Relaxed structures: amorphous As30Ge6Se47Te17

A learned potential made each cell by melting and quenching, and DFT then relaxed it at 0 K.

A cell of the glass, with its volume free (As30Ge6Se47Te17), relaxed in r2SCAN+rVV10:
100
Lattice="14.4043 0 0 0 14.4043 0 0 0 14.4043" pbc="T T T"
Se 0.072 9.756 0.017
Se 9.75 6.312 0.1
Se 4.192 4.48 0.2
As 0.694 3.158 0.485
As 4.683 0.655 0.813
As 6.187 7.823 0.792
As 7.158 1.244 0.924
Se 0.68 5.397 1.316
Te 4.023 9.283 1.339
Ge 14.073 11.662 1.287
Te 9.508 4.342 1.603
Te 10.127 8.367 1.756
Te 5.915 11.473 1.812
As 3.02 5.679 1.941
As 11.96 3.414 2.159
Se 1.71 12.352 2.365
Te 0.282 1.209 2.452
Se 10.655 1.396 2.522
Se 6.347 6.137 2.486
Te 7.849 13.808 2.635
Se 12.342 11.327 2.873
Se 4.128 0.161 3.132
Se 6.641 2.774 3.175
Se 2.956 3.798 3.42
As 1.939 10.225 3.465
Se 9.87 7.214 3.978
As 12.13 0.218 4.064
As 13.549 7.877 4.099
Ge 7.495 7.382 4.213
Se 1.552 7.387 4.337
Se 6.685 9.581 4.292
As 6.104 0.711 4.353
As 5.011 3.995 4.686
As 0.647 2.109 4.895
Te 13.746 10.455 4.926
As 8.711 10.868 5.191
Se 3.264 11.061 5.268
Se 12.697 2.033 5.536
Se 8.866 3.623 5.571
Se 1.323 14.324 5.57
Se 6.842 12.259 5.903
Te 10.447 13.444 5.868
Se 12.632 6.856 6.026
Te 1.654 5.508 6.051
Se 4.55 2.292 6.162
Se 6.56 6.759 6.324
As 3.323 9.049 6.646
As 7.779 14.225 7.006
As 10.765 3.821 7.136
Ge 7.828 4.972 7.212
Se 9.106 9.72 7.3
Te 0.796 9.282 7.632
As 0.002 6.747 7.669
Te 12.923 13.592 7.657
As 2.218 0.515 7.769
As 11.507 9.86 7.753
Se 1.23 2.791 8.151
Se 4.598 10.273 8.296
Se 5.532 14.314 8.321
Se 9.809 1.957 8.355
Se 9.772 5.684 8.361
Se 6.373 3.979 8.848
Se 8.779 13.114 8.911
Se 0.888 13.428 9.05
Se 7.537 7.803 9.498
Se 11.425 8.171 9.515
Te 11.96 11.782 9.491
Se 3.875 6.67 9.691
Se 12.598 4.002 9.756
As 6.556 12.88 9.962
Ge 6.12 5.968 10.097
As 14.39 2.436 10.177
Ge 4.085 8.985 10.265
Ge 10.88 2.437 10.368
As 3.144 0.266 10.874
As 7.21 0.621 10.993
As 0.207 6.372 11.142
As 1.766 9.45 11.135
Se 3.725 12.375 11.136
Se 9.032 10.531 11.329
As 12.67 8.947 11.43
Se 11.634 0.493 11.498
Te 1.27 4.074 11.847
As 7.779 8.492 11.779
Te 5.064 1.751 12.035
Se 9.516 3.259 12.13
Se 5.566 9.502 12.096
As 0.189 13.084 12.295
Se 6.641 5.388 12.354
Se 12.573 6.732 12.413
Se 1.709 7.568 12.615
Se 1.656 0.506 12.788
Te 10.843 10.11 13.042
Te 2.133 11.243 13.107
Te 8.246 14.021 13.253
As 10.34 1.362 13.387
As 4.833 6.52 13.469
Se 5.083 12.876 14.232
Se 12.773 3.339 14.279
Se 13.363 13.521 14.353

A cell of the glass, with its volume free (As30Ge6Se47Te17), relaxed in r2SCAN+rVV10:
100
Lattice="14.5528 0 0 0 14.5528 0 0 0 14.5528" pbc="T T T"
Se 12.728 5.719 0.318
As 6.993 13.3 0.307
Ge 12.636 14.355 0.327
Se 8.239 2.094 0.492
Te 3.593 6.938 0.831
As 12.991 8.046 1.007
Se 0.244 13.651 1.057
As 0.404 5.569 1.232
Te 8.085 9.052 1.183
As 4.417 11.074 1.445
Se 4.28 0.009 1.613
Se 1.29 10.463 1.577
As 4.098 2.489 1.783
As 10.427 10.065 1.839
Se 0.633 3.278 1.927
Te 6.631 3.472 2
Se 6.653 11.768 2.141
Se 11.082 14.09 2.14
As 13.903 11.747 2.246
As 11.314 3.305 3.047
Se 11.627 8.297 3.006
Te 4.191 5.398 3.055
As 2.058 8.79 3.195
Se 4.412 9.5 3.268
Te 12.43 0.968 3.785
Se 8.441 6.427 3.922
Ge 4.326 14.546 3.968
Se 3.723 2.289 4.17
As 0.289 3.544 4.271
Se 12.753 4.815 4.329
Se 9.359 2.954 4.477
Se 3.058 12.679 4.749
Te 13.569 12.54 4.808
Se 6.533 14.068 4.801
Te 1.928 5.599 4.93
Te 8.659 10.158 5.011
As 13.98 8.357 5.305
Se 1.449 9.682 5.389
As 9.511 5.046 5.638
Ge 7.627 7.863 5.608
Se 5.225 7.702 5.812
Ge 1.186 13.328 6.075
As 9.927 0.362 6.332
Se 1.082 1.078 6.62
Se 12.572 9.807 6.613
Se 11.273 2.215 7.048
Ge 6.173 0.055 7.087
Se 7.673 4.688 7.162
Te 14.52 6.467 7.177
Se 11.168 8.031 7.221
As 5.726 10.946 7.163
As 8.202 11.485 7.22
Se 4.733 1.943 7.368
Se 8.176 1.053 7.878
As 8.052 6.979 7.901
Te 11.365 13.261 7.878
Se 1.449 11.955 8.015
As 5.559 7.256 8.131
Te 2.123 7.997 8.132
As 2.732 1.087 8.412
Se 5.097 12.945 8.405
As 12.515 0.921 8.703
As 2.516 3.533 8.941
Se 9.145 10.084 8.931
Se 11.349 5.059 8.997
Se 5.4 9.493 9.076
Se 0.101 3.683 9.263
As 12.166 7.289 9.343
As 14.382 12.879 9.578
Se 13.471 10.768 10.242
As 5.634 4.122 10.292
Se 2.57 6.69 10.257
As 9.456 5.531 10.51
Se 11.213 1.751 10.58
Te 7.82 11.248 10.828
Se 8.809 13.581 10.804
Se 2.579 10.304 10.87
Se 3.504 3.163 11.086
Se 10.457 7.65 11.094
Se 7.024 2.427 11.247
Se 1.199 13.517 11.488
Te 14.072 4.282 11.671
Se 6.147 6.034 11.67
As 13.24 1.78 11.896
As 2.347 8.254 12.098
Se 10.057 4.427 12.605
Se 14.483 8.25 12.559
As 13.898 10.548 12.607
As 1.67 11.536 12.701
Se 12.049 13.196 12.892
As 9.809 14.16 12.925
Te 5.329 12.348 12.979
Ge 7.926 3.544 13.175
Te 2.091 5.22 13.766
Te 5.083 9.744 13.803
Se 6.31 5.117 13.928
As 11.121 9.013 14.196
Te 12.392 2.305 14.285
Se 9.105 12.303 14.278
Se 9.456 7.251 14.444

A cell of the glass, with its volume free (As30Ge6Se47Te17), relaxed in r2SCAN+rVV10:
100
Lattice="14.4959 0 0 0 14.4959 0 0 0 14.4959" pbc="T T T"
Se 2.479 9.382 0.058
Te 2.877 13.396 0.177
As 8.278 3.995 0.402
Se 12.188 7.321 0.398
As 0.622 10.714 0.967
Se 10.35 4.789 1.249
As 10.99 11.679 1.185
Se 7.318 9.729 1.32
As 9.315 8.283 1.48
Te 8.629 12.94 1.718
Se 4.796 7.031 1.985
As 3.469 9.082 2.255
Se 12.597 12.92 2.251
Se 12.818 3.109 2.398
As 6.827 1.629 2.592
Se 7.32 4.003 2.611
Se 10.79 9.776 2.723
Te 9.334 0.88 2.781
As 1.645 7.538 2.839
Se 14.365 9.206 2.78
Se 5.567 12.763 2.939
As 0.675 3.159 3.006
As 3.269 0.747 3.064
Ge 6.518 8.284 3.057
Se 0.919 0.747 3.449
Se 8.456 7.01 3.406
Se 3.705 4.177 3.575
Se 2.254 11.711 3.627
As 7.095 11.405 4.287
As 3.81 13.28 4.523
Ge 12.488 3.397 4.741
Se 5.681 9.477 4.913
Se 6.251 1.606 4.961
As 3.909 2.24 4.988
As 4.214 6.026 5.118
Se 0.219 4.083 5.215
Se 2.168 7.363 5.229
Se 12.415 7.946 5.222
Se 11.973 1.228 5.514
Se 10.86 4.937 5.561
As 0.981 10.993 5.589
Se 10.754 11.208 5.738
Se 14.095 12.975 5.718
As 10.195 8.845 5.791
Se 7.543 5.143 6.097
Te 6.701 12.785 6.502
As 9.264 3.548 6.776
Se 3.79 4.865 7.226
Se 2.431 11.818 7.37
Se 10.059 13.921 7.387
As 2.214 0.888 7.478
Ge 12.72 7.869 7.563
Te 13.17 1.582 7.757
Ge 6.065 4.791 7.924
As 0.624 13.424 7.858
As 10.334 11.624 8.041
Se 10.471 8.312 8.183
Se 14.103 9.671 8.23
Te 7.741 10.906 8.175
Se 13.561 5.755 8.292
Se 3.513 8.328 8.765
Te 4.261 14.436 8.819
Se 10.01 4.378 8.948
Se 6.585 2.8 9.145
As 11.095 0.513 9.275
Se 1.622 2.331 9.31
Ge 1.218 8.458 9.491
Se 6.679 6.321 9.612
As 8.026 4.396 10.336
As 0.244 6.323 10.279
Se 12.261 13.131 10.276
Te 8.222 13.979 10.601
Ge 3.85 9.436 10.844
Se 1.401 13.364 10.826
As 2.813 0.854 10.901
Se 5.115 11.439 10.972
As 13.854 0.129 11.269
Se 12.875 7.479 11.339
As 8.387 9.82 11.299
Se 1.576 9.836 11.391
Te 4.051 3.956 11.953
Se 14.372 3.204 12.436
Se 5.104 8.178 12.394
Te 9.116 12.085 12.411
Te 8.531 1.466 12.53
Te 11.212 2.108 12.516
As 9.256 6.498 12.457
As 6.39 10.267 12.724
Se 9.896 8.797 12.925
Te 2.804 5.974 13.278
Te 5.041 14.406 13.318
As 13.999 7.972 13.43
As 13.844 13.83 13.618
As 11.34 5.446 13.663
Se 13.459 10.319 13.741
Te 1.243 1.16 13.969
Se 7.448 6.118 13.988
Te 5.062 2.537 14.151
Te 0.481 4.753 14.301
Se 11.882 0.412 14.451

A cell of the glass, with its volume free (As30Ge6Se47Te17), relaxed in r2SCAN+rVV10:
100
Lattice="14.5166 0 0 0 14.5166 0 0 0 14.5166" pbc="T T T"
Se 8.509 2.381 0.083
Te 0.496 4.188 0.102
As 10.565 5.206 0.138
As 1.334 6.678 0.278
As 13.615 11.421 0.359
Se 12.196 1.882 0.843
As 8.271 0.08 0.93
Se 8.45 6.038 0.886
Se 2.446 0.94 1.15
Se 5.931 0.144 1.597
As 10.259 3.161 1.57
Te 11.239 11.57 1.645
Se 11.96 6.41 1.713
As 4.367 11.424 1.732
Se 0.871 11.927 1.92
Se 3.551 9.187 2.227
As 1.156 9.517 2.159
Te 6.873 11.033 2.563
Te 3.889 2.316 2.74
As 0.226 4.449 2.716
Te 13.488 2.102 3.012
Se 9.055 0.31 3.173
As 11.259 13.712 3.172
Te 7.18 3.605 3.493
Se 5.928 5.806 3.673
As 10.583 6.084 3.662
As 6.193 13.351 3.692
Te 9.404 8.474 3.784
Se 3.857 12.685 3.753
Se 2.261 4.044 3.887
Se 0.642 9.105 4.472
Se 12.606 6.236 4.929
Ge 7.499 7.131 4.877
As 10.463 12.237 5.024
Se 0.798 0.236 5.307
Se 12.798 11.745 5.439
As 8.788 3.539 5.604
As 2.751 9.504 5.551
As 11.543 0.886 5.707
Se 6.032 8.636 5.964
Te 4.402 0.878 6.286
Ge 13.346 13.872 6.379
As 14.192 3.425 6.493
Se 8.601 5.757 6.507
Se 9.865 13.914 6.652
Se 4.929 4.694 6.9
Se 2.532 7.529 6.919
Te 6.416 12.113 7.028
Te 1.585 11.27 7.129
Se 7.45 2.278 7.17
As 11.925 6.4 7.246
Se 11.972 2.632 7.313
Ge 4.811 7.014 7.281
As 2.051 0.22 7.356
Se 9.16 9.511 7.547
Se 12.7 8.681 7.566
Se 14.119 5.478 7.807
Te 1.316 2.587 8.326
Se 13.823 13.348 8.643
Te 5.379 14.19 8.585
As 9.265 2.058 8.799
As 11.179 10.085 8.769
Ge 7.764 10.924 8.89
As 5.88 4.572 9.149
Se 3.209 10.775 9.064
Se 9.694 4.371 9.441
Se 5.513 6.956 9.549
Se 9.065 12.596 10.012
Te 1.061 8.451 10.119
Te 12.658 0.689 10.183
As 12.966 4.042 10.408
Se 6.372 9.926 10.532
Se 3.985 4.036 10.575
Se 11.91 6.18 10.814
Te 10.042 8.748 10.762
As 2.101 12.049 10.788
As 4.096 1.644 10.86
Se 8.054 1.726 10.877
Se 0.536 4.756 11.443
Se 0.277 10.568 11.353
As 5.655 12.103 11.361
Ge 14.077 6.928 11.58
As 9.397 3.559 11.725
As 12.21 13.126 11.725
Se 1.936 1.535 11.973
Se 11.688 2.698 12.165
Ge 9.101 12.158 12.37
Se 3.697 11.286 12.474
Se 6.234 5.559 12.579
Se 5.202 1.144 12.947
Se 2.926 6.916 13
Se 10.379 14.06 12.997
Te 10.579 10.083 13.076
As 7.861 7.187 13.365
Se 6.962 12.212 13.402
Te 14.155 13.551 13.447
Se 13.978 7.813 13.795
As 3.218 2.363 13.883
Se 6.068 8.485 14.341
As 4.825 6.379 14.379

A cell of the glass, with its volume free (As30Ge6Se47Te17), relaxed in r2SCAN+rVV10:
100
Lattice="14.4865 0 0 0 14.4865 0 0 0 14.4865" pbc="T T T"
As 3.223 9.531 0.043
Se 10.459 14.184 0.048
Se 10.074 3.753 0.3
Te 14.48 2.663 0.782
As 10.862 6.003 0.802
Se 4.575 12.487 0.814
Se 7.164 1.538 0.879
Se 6.111 9.213 1.58
Se 13.092 12.204 1.898
As 1.059 0.583 2.028
Ge 8.459 3.165 1.972
As 14.036 9.991 2.049
Se 12.068 8.573 2.174
Se 7.434 5.252 2.601
Te 8.478 9.143 2.632
Te 3.588 6.095 2.657
As 5.329 11.185 2.74
Se 8.449 12.972 2.671
Te 3.201 1.851 2.778
Se 11.796 5.187 2.865
As 5.392 4.352 3.506
Te 3.047 10.055 3.521
Se 0.578 7.45 3.613
Se 9.667 2.054 3.749
Se 0.317 4.024 3.809
Se 1.664 12.181 3.92
Se 14.201 0.456 4.048
As 12.633 7.155 4.059
As 4.295 14.321 4.076
Ge 8.267 0.213 4.306
As 8.386 11.17 4.298
Se 6.154 1.308 4.596
As 1.869 5.682 4.644
Se 10.762 10.806 4.695
As 0.443 2.28 5.474
Se 9.439 7.259 5.681
Se 5.963 8.367 5.727
As 12.544 2.938 5.82
Se 5.74 4.996 5.815
Se 5.574 11.998 6.155
Se 3.261 0.036 6.29
As 2.096 12.365 6.299
Se 8.862 13.75 6.406
Ge 10.26 9.341 6.485
Te 4.338 3.093 6.808
Se 9.303 4.054 6.825
Se 13.198 4.955 7.004
Se 12.732 12.494 7.041
Se 2.223 8.477 7.228
Ge 6.588 10.115 7.208
As 14.03 10.5 7.161
As 0.245 13.809 7.182
As 6.568 13.897 7.283
Se 11.985 1.421 7.646
As 4.547 7.674 7.594
As 9.914 6.161 7.811
Te 12.284 8.694 7.998
Se 8.796 10.424 8.016
Te 2.512 4.513 8.293
Ge 10.214 2.746 8.58
Se 7.878 6.76 8.979
Se 5.27 9.451 9.045
As 13.427 3.983 9.19
Se 6.962 12.777 9.39
Se 1.086 13.152 9.36
Se 1.945 9.167 9.477
As 0.242 10.862 9.53
Se 8.61 1.351 9.604
Te 6.594 3.014 9.911
Te 0.005 6.3 9.989
Se 11.241 4.146 10.233
Te 4.27 5.372 10.312
As 5.205 13.899 10.657
As 11.762 13.49 10.897
Se 9.73 12.232 11.143
As 8.883 6.75 11.164
As 2.411 2.044 11.339
Se 3.853 12.055 11.26
Se 14.462 1.985 11.405
Te 12.674 7.309 11.725
As 10.64 10.087 11.849
As 5.728 10.744 11.916
Se 8.46 9.008 11.959
As 7.42 3.625 12.355
Se 13.178 12.222 12.377
Te 2.912 4.434 12.535
Se 6.988 6.008 12.495
Se 4.434 8.82 12.539
Te 11.292 1.055 12.567
Se 6.611 14.048 12.672
Te 2.569 0.4 13.303
As 14.347 0.732 13.46
Se 1.595 11.155 13.771
As 6.536 12.034 13.938
Te 5.456 3.061 14.049
Te 13.151 5.715 13.975
As 14.362 9.465 14.095
Se 10.496 10.3 14.251
Se 1.539 7.749 14.384
Ge 11.845 12.246 14.379

A cell of the glass, with its volume free (As30Ge6Se47Te17), relaxed in r2SCAN+rVV10:
100
Lattice="14.5343 0 0 0 14.5343 0 0 0 14.5343" pbc="T T T"
Te 8.668 14.023 0.008
As 12.277 5.772 0.336
Se 6.106 7.22 0.33
Se 1.887 10.181 0.389
Se 0.055 5.247 0.652
Se 11.659 3.182 0.943
Se 8.318 10.323 1.115
Te 6.436 0.415 1.242
As 8.295 6.637 1.233
As 13.888 3.1 1.605
As 4.763 10.975 1.659
As 0.985 12.003 1.696
Te 7.921 4.074 1.826
Te 3.291 13.109 2.241
Te 3.646 7.097 2.257
Se 11.529 6.993 2.382
As 7.017 11.803 2.496
Se 11.341 12.078 2.511
As 11.109 14.373 3.204
Te 4.009 3.855 3.34
Se 13.458 0.339 3.686
Se 6.477 4.73 3.824
Se 13.658 9.264 3.848
Se 13.802 4.137 3.879
Se 1.616 6.818 3.859
As 10.878 5.48 4.124
As 5.263 7.877 4.216
As 12.936 11.533 4.246
Se 7.577 10.325 4.315
Se 8.884 6.889 4.653
Ge 12.921 2.265 4.996
Se 3.889 9.703 5.006
Se 8.237 14.044 4.975
Se 4.123 1.845 5.066
Se 5.029 13.268 5.115
Se 10.557 2.279 5.234
As 2.597 5.23 5.276
Ge 5.736 11.06 5.609
As 10.496 14.357 5.646
Se 11.159 10.992 5.796
Se 4.578 6.367 6.018
Te 12.179 6.697 6.095
Te 0.244 9.605 6.131
Se 1.682 13.668 6.095
As 8.313 6.075 6.811
As 6.681 13.819 6.868
Se 14.086 2.112 7.059
As 14.072 14.217 7.098
Se 3.37 2.46 7.179
Se 7.17 2.548 7.34
As 12.76 10.703 7.527
Se 10.553 5.64 7.733
Se 7.78 8.282 7.669
Se 6.627 11.52 7.756
As 5.226 3.779 8.119
Ge 2.304 13.052 8.298
Se 2.5 10.71 8.396
Se 11.646 8.959 8.818
Te 10.614 2.472 8.944
Te 0.346 6.412 8.967
Se 4.296 13.802 9.427
Se 0.378 13.933 9.355
As 7.93 2.121 9.6
As 13.309 4.442 9.617
Se 4.571 6.997 9.649
Se 7.888 14.22 9.558
Ge 6.93 7.552 9.788
As 11.704 0.287 10.046
Se 10.158 11.607 9.965
As 2.207 4.839 10.107
Se 8.016 5.36 10.066
Se 13.123 9.583 10.513
Te 5.165 2.872 10.627
As 3.257 1.06 10.711
Se 0.509 3.226 10.746
As 3.375 10.721 10.697
As 12.338 11.866 10.944
As 9.695 13.726 11.073
Ge 10.86 3.219 11.53
Se 11.973 5.292 11.551
Se 7.072 8.864 11.606
Se 1.886 9.012 11.569
Se 2.032 12.415 11.823
Se 12.316 1.414 12.117
As 4.453 7.202 12.057
Se 2.464 5.663 12.313
Ge 7.841 5.114 12.417
Se 8.779 2.882 12.682
As 0.676 10.649 12.878
As 3.869 0.213 13.052
As 5.578 5.355 13.392
Te 10.789 9.242 13.409
Te 11.678 11.852 13.532
As 7.972 11.589 13.636
Se 9.433 6.402 13.672
Te 5.367 11.495 13.691
Se 5.311 1.94 14.035
Te 1.812 1.283 14.311
Te 13.262 8.364 14.329
Te 0.014 13.747 14.328
